Relaxed structures from a DFT study of a single Ru adatom at a B step (with a triangular microfacet), with Si in every third site of its edge, of Ru(0001)

They can include metastable forms and reference structures, such as a clean host or a free molecule. Learned potentials proposed many of the starting structures, and made any amorphous part.

A clean slab (Ru107Si, net moment 1 μB), relaxed in r2SCAN+rVV10 with the first 54 atoms held:
108
Lattice="8.0898 0 0 0 19.1606 0 0 0 24.7" pbc="T T F"
Ru 1.348 0.453 2
Ru 4.045 0.453 2
Ru 6.742 0.453 2
Ru 1.348 11.552 2.346
Ru 4.045 11.552 2.346
Ru 6.742 11.552 2.346
Ru 0 2.73 2.518
Ru 2.697 2.73 2.518
Ru 5.393 2.73 2.518
Ru 0 13.829 2.864
Ru 2.697 13.829 2.864
Ru 5.393 13.829 2.864
Ru 1.348 5.007 3.037
Ru 4.045 5.007 3.037
Ru 6.742 5.007 3.037
Ru 1.348 16.106 3.382
Ru 4.045 16.106 3.382
Ru 6.742 16.106 3.382
Ru 0 7.284 3.555
Ru 2.697 7.284 3.555
Ru 5.393 7.284 3.555
Ru 0 18.383 3.901
Ru 2.697 18.383 3.901
Ru 5.393 18.383 3.901
Ru 1.348 9.561 4.074
Ru 4.045 9.561 4.074
Ru 6.742 9.561 4.074
Ru 1.348 1.499 4.419
Ru 4.045 1.499 4.419
Ru 6.742 1.499 4.419
Ru 0 11.838 4.592
Ru 2.697 11.838 4.592
Ru 5.393 11.838 4.592
Ru 0 3.776 4.937
Ru 2.697 3.776 4.937
Ru 5.393 3.776 4.937
Ru 1.348 14.116 5.11
Ru 4.045 14.116 5.11
Ru 6.742 14.116 5.11
Ru 1.348 6.053 5.456
Ru 4.045 6.053 5.456
Ru 6.742 6.053 5.456
Ru 0 16.393 5.629
Ru 2.697 16.393 5.629
Ru 5.393 16.393 5.629
Ru 0 8.33 5.974
Ru 2.697 8.33 5.974
Ru 5.393 8.33 5.974
Ru 1.348 18.67 6.147
Ru 4.045 18.67 6.147
Ru 6.742 18.67 6.147
Ru 1.348 10.608 6.493
Ru 4.045 10.608 6.493
Ru 6.742 10.608 6.493
Ru -0.001 1.807 6.669
Ru 2.697 1.807 6.668
Ru 5.394 1.807 6.668
Ru 2.697 12.899 7.019
Ru 5.399 12.901 7.014
Ru 8.084 12.9 7.014
Ru 1.349 4.069 7.191
Ru 4.045 4.069 7.191
Ru 6.741 4.071 7.19
Ru 1.35 15.183 7.532
Ru 4.044 15.183 7.532
Ru 6.742 15.172 7.543
Ru 2.697 6.341 7.698
Ru 5.395 6.346 7.7
Ru 8.088 6.346 7.7
Ru 2.696 17.442 8.036
Ru 5.397 17.45 8.036
Ru 8.086 17.45 8.036
Ru 1.346 8.624 8.23
Ru 4.047 8.624 8.229
Ru 6.741 8.628 8.224
Ru 1.35 0.563 8.561
Ru 4.043 0.563 8.561
Ru 6.741 0.559 8.558
Ru 0.006 10.893 8.737
Ru 2.696 10.884 8.671
Ru 5.387 10.893 8.736
Ru 0.002 2.879 9.093
Ru 2.697 2.867 9.084
Ru 5.391 2.878 9.093
Ru 1.355 13.216 9.274
Ru 4.037 13.216 9.275
Ru 6.742 13.206 9.322
Ru 1.339 5.129 9.533
Ru 4.054 5.129 9.533
Ru 6.742 5.114 9.533
Ru 2.697 15.459 9.699
Ru 5.396 15.461 9.708
Ru 8.088 15.461 9.708
Ru 2.696 7.397 10.046
Ru 0.008 7.415 10.052
Ru 5.384 7.415 10.053
Ru 1.347 17.777 10.21
Ru 4.046 17.776 10.209
Ru 6.741 17.772 10.21
Ru 1.334 9.628 10.557
Ru 4.059 9.629 10.558
Ru 6.742 9.711 10.569
Ru 2.698 0.769 10.686
Ru 5.394 0.774 10.682
Ru 8.088 0.775 10.682
Si 2.695 11.797 10.944
Ru 5.403 11.863 11.049
Ru 8.078 11.863 11.05

A clean slab (Ru107Si), relaxed in PBEsol with the first 54 atoms held:
108
Lattice="8.0733 0 0 0 19.1215 0 0 0 24.6496" pbc="T T F"
Ru 1.346 0.452 1.996
Ru 4.037 0.452 1.996
Ru 6.728 0.452 1.996
Ru 1.346 11.528 2.341
Ru 4.037 11.528 2.341
Ru 6.728 11.528 2.341
Ru 0 2.725 2.513
Ru 2.691 2.725 2.513
Ru 5.382 2.725 2.513
Ru 0 13.8 2.858
Ru 2.691 13.8 2.858
Ru 5.382 13.8 2.858
Ru 1.346 4.997 3.03
Ru 4.037 4.997 3.03
Ru 6.728 4.997 3.03
Ru 1.346 16.073 3.375
Ru 4.037 16.073 3.375
Ru 6.728 16.073 3.375
Ru 0 7.269 3.548
Ru 2.691 7.269 3.548
Ru 5.382 7.269 3.548
Ru 0 18.345 3.893
Ru 2.691 18.345 3.893
Ru 5.382 18.345 3.893
Ru 1.346 9.542 4.065
Ru 4.037 9.542 4.065
Ru 6.728 9.542 4.065
Ru 1.346 1.496 4.41
Ru 4.037 1.496 4.41
Ru 6.728 1.496 4.41
Ru 0 11.814 4.582
Ru 2.691 11.814 4.582
Ru 5.382 11.814 4.582
Ru 0 3.769 4.927
Ru 2.691 3.769 4.927
Ru 5.382 3.769 4.927
Ru 1.346 14.087 5.1
Ru 4.037 14.087 5.1
Ru 6.728 14.087 5.1
Ru 1.346 6.041 5.445
Ru 4.037 6.041 5.445
Ru 6.728 6.041 5.445
Ru 0 16.359 5.617
Ru 2.691 16.359 5.617
Ru 5.382 16.359 5.617
Ru 0 8.313 5.962
Ru 2.691 8.313 5.962
Ru 5.382 8.313 5.962
Ru 1.346 18.632 6.134
Ru 4.037 18.632 6.134
Ru 6.728 18.632 6.134
Ru 1.346 10.586 6.479
Ru 4.037 10.586 6.479
Ru 6.728 10.586 6.479
Ru -0.001 1.802 6.655
Ru 2.691 1.802 6.655
Ru 5.383 1.802 6.655
Ru 2.691 12.87 7.006
Ru 5.388 12.873 7
Ru 8.068 12.873 7
Ru 1.346 4.06 7.178
Ru 4.037 4.06 7.178
Ru 6.728 4.062 7.177
Ru 1.347 15.15 7.518
Ru 4.036 15.15 7.518
Ru 6.728 15.14 7.529
Ru 2.691 6.327 7.683
Ru 5.385 6.331 7.684
Ru 8.071 6.331 7.684
Ru 2.691 17.405 8.02
Ru 5.386 17.412 8.021
Ru 8.07 17.412 8.021
Ru 1.344 8.605 8.214
Ru 4.038 8.605 8.214
Ru 6.728 8.607 8.208
Ru 1.347 0.562 8.544
Ru 4.035 0.562 8.544
Ru 6.728 0.559 8.54
Ru 0.006 10.869 8.72
Ru 2.691 10.86 8.655
Ru 5.376 10.869 8.72
Ru 0.002 2.869 9.078
Ru 2.691 2.859 9.071
Ru 5.381 2.869 9.078
Ru 1.353 13.187 9.258
Ru 4.03 13.187 9.258
Ru 6.728 13.177 9.302
Ru 1.338 5.119 9.517
Ru 4.045 5.119 9.517
Ru 6.728 5.107 9.517
Ru 2.691 15.428 9.683
Ru 5.384 15.43 9.693
Ru 8.072 15.43 9.693
Ru 0.008 7.396 10.034
Ru 2.691 7.377 10.028
Ru 5.375 7.396 10.034
Ru 1.345 17.734 10.189
Ru 4.038 17.734 10.189
Ru 6.728 17.73 10.189
Ru 1.331 9.606 10.539
Ru 4.052 9.606 10.539
Ru 6.728 9.682 10.548
Ru -0.001 0.767 10.66
Ru 2.691 0.761 10.663
Ru 5.383 0.767 10.66
Si 2.691 11.77 10.927
Ru 5.397 11.832 11.027
Ru 8.059 11.832 11.027

A clean slab (Ru107Si), relaxed in RPBE with the first 54 atoms held:
108
Lattice="8.2032 0 0 0 19.4292 0 0 0 25.0463" pbc="T T F"
Ru 1.367 0.46 2.028
Ru 4.102 0.46 2.028
Ru 6.836 0.46 2.028
Ru 1.367 11.714 2.379
Ru 4.102 11.714 2.379
Ru 6.836 11.714 2.379
Ru 0 2.769 2.554
Ru 2.734 2.769 2.554
Ru 5.469 2.769 2.554
Ru 0 14.023 2.904
Ru 2.734 14.023 2.904
Ru 5.469 14.023 2.904
Ru 1.367 5.077 3.079
Ru 4.102 5.077 3.079
Ru 6.836 5.077 3.079
Ru 1.367 16.331 3.43
Ru 4.102 16.331 3.43
Ru 6.836 16.331 3.43
Ru 0 7.386 3.605
Ru 2.734 7.386 3.605
Ru 5.469 7.386 3.605
Ru 0 18.64 3.955
Ru 2.734 18.64 3.955
Ru 5.469 18.64 3.955
Ru 1.367 9.695 4.131
Ru 4.102 9.695 4.131
Ru 6.836 9.695 4.131
Ru 1.367 1.52 4.481
Ru 4.102 1.52 4.481
Ru 6.836 1.52 4.481
Ru 0 12.005 4.656
Ru 2.734 12.005 4.656
Ru 5.469 12.005 4.656
Ru 0 3.829 5.007
Ru 2.734 3.829 5.007
Ru 5.469 3.829 5.007
Ru 1.367 14.313 5.182
Ru 4.102 14.313 5.182
Ru 6.836 14.313 5.182
Ru 1.367 6.138 5.532
Ru 4.102 6.138 5.532
Ru 6.836 6.138 5.532
Ru 0 16.622 5.707
Ru 2.734 16.622 5.707
Ru 5.469 16.622 5.707
Ru 0 8.447 6.058
Ru 2.734 8.447 6.058
Ru 5.469 8.447 6.058
Ru 1.367 18.931 6.233
Ru 4.102 18.931 6.233
Ru 6.836 18.931 6.233
Ru 1.367 10.756 6.584
Ru 4.102 10.756 6.584
Ru 6.836 10.756 6.584
Ru -0.001 1.831 6.76
Ru 2.734 1.831 6.759
Ru 5.47 1.831 6.76
Ru 2.734 13.078 7.117
Ru 5.474 13.082 7.11
Ru 8.198 13.082 7.11
Ru 1.367 4.126 7.291
Ru 4.101 4.126 7.291
Ru 6.836 4.129 7.291
Ru 1.368 15.395 7.637
Ru 4.1 15.395 7.637
Ru 6.836 15.384 7.649
Ru 2.734 6.431 7.805
Ru 5.471 6.435 7.807
Ru 8.201 6.435 7.807
Ru 2.734 17.686 8.148
Ru 5.472 17.694 8.148
Ru 8.2 17.694 8.148
Ru 1.366 8.744 8.346
Ru 4.103 8.744 8.346
Ru 6.836 8.748 8.341
Ru 1.369 0.573 8.684
Ru 4.1 0.573 8.684
Ru 6.836 0.568 8.68
Ru 2.734 11.034 8.789
Ru 0.006 11.044 8.86
Ru 5.463 11.044 8.86
Ru 0.002 2.917 9.213
Ru 2.734 2.906 9.205
Ru 5.467 2.917 9.213
Ru 1.374 13.399 9.402
Ru 4.095 13.399 9.402
Ru 6.836 13.389 9.451
Ru 1.358 5.202 9.662
Ru 4.111 5.202 9.662
Ru 6.836 5.189 9.663
Ru 2.734 15.675 9.831
Ru 5.471 15.677 9.84
Ru 8.201 15.677 9.84
Ru 0.009 7.519 10.191
Ru 2.734 7.5 10.184
Ru 5.46 7.519 10.191
Ru 1.366 18.022 10.348
Ru 4.103 18.022 10.348
Ru 6.836 18.018 10.349
Ru 1.354 9.764 10.706
Ru 4.114 9.764 10.706
Ru 6.836 9.845 10.716
Ru 2.734 0.769 10.838
Ru 5.47 0.775 10.834
Ru 8.202 0.775 10.834
Si 2.734 11.959 11.082
Ru 5.48 12.026 11.205
Ru 8.192 12.026 11.205
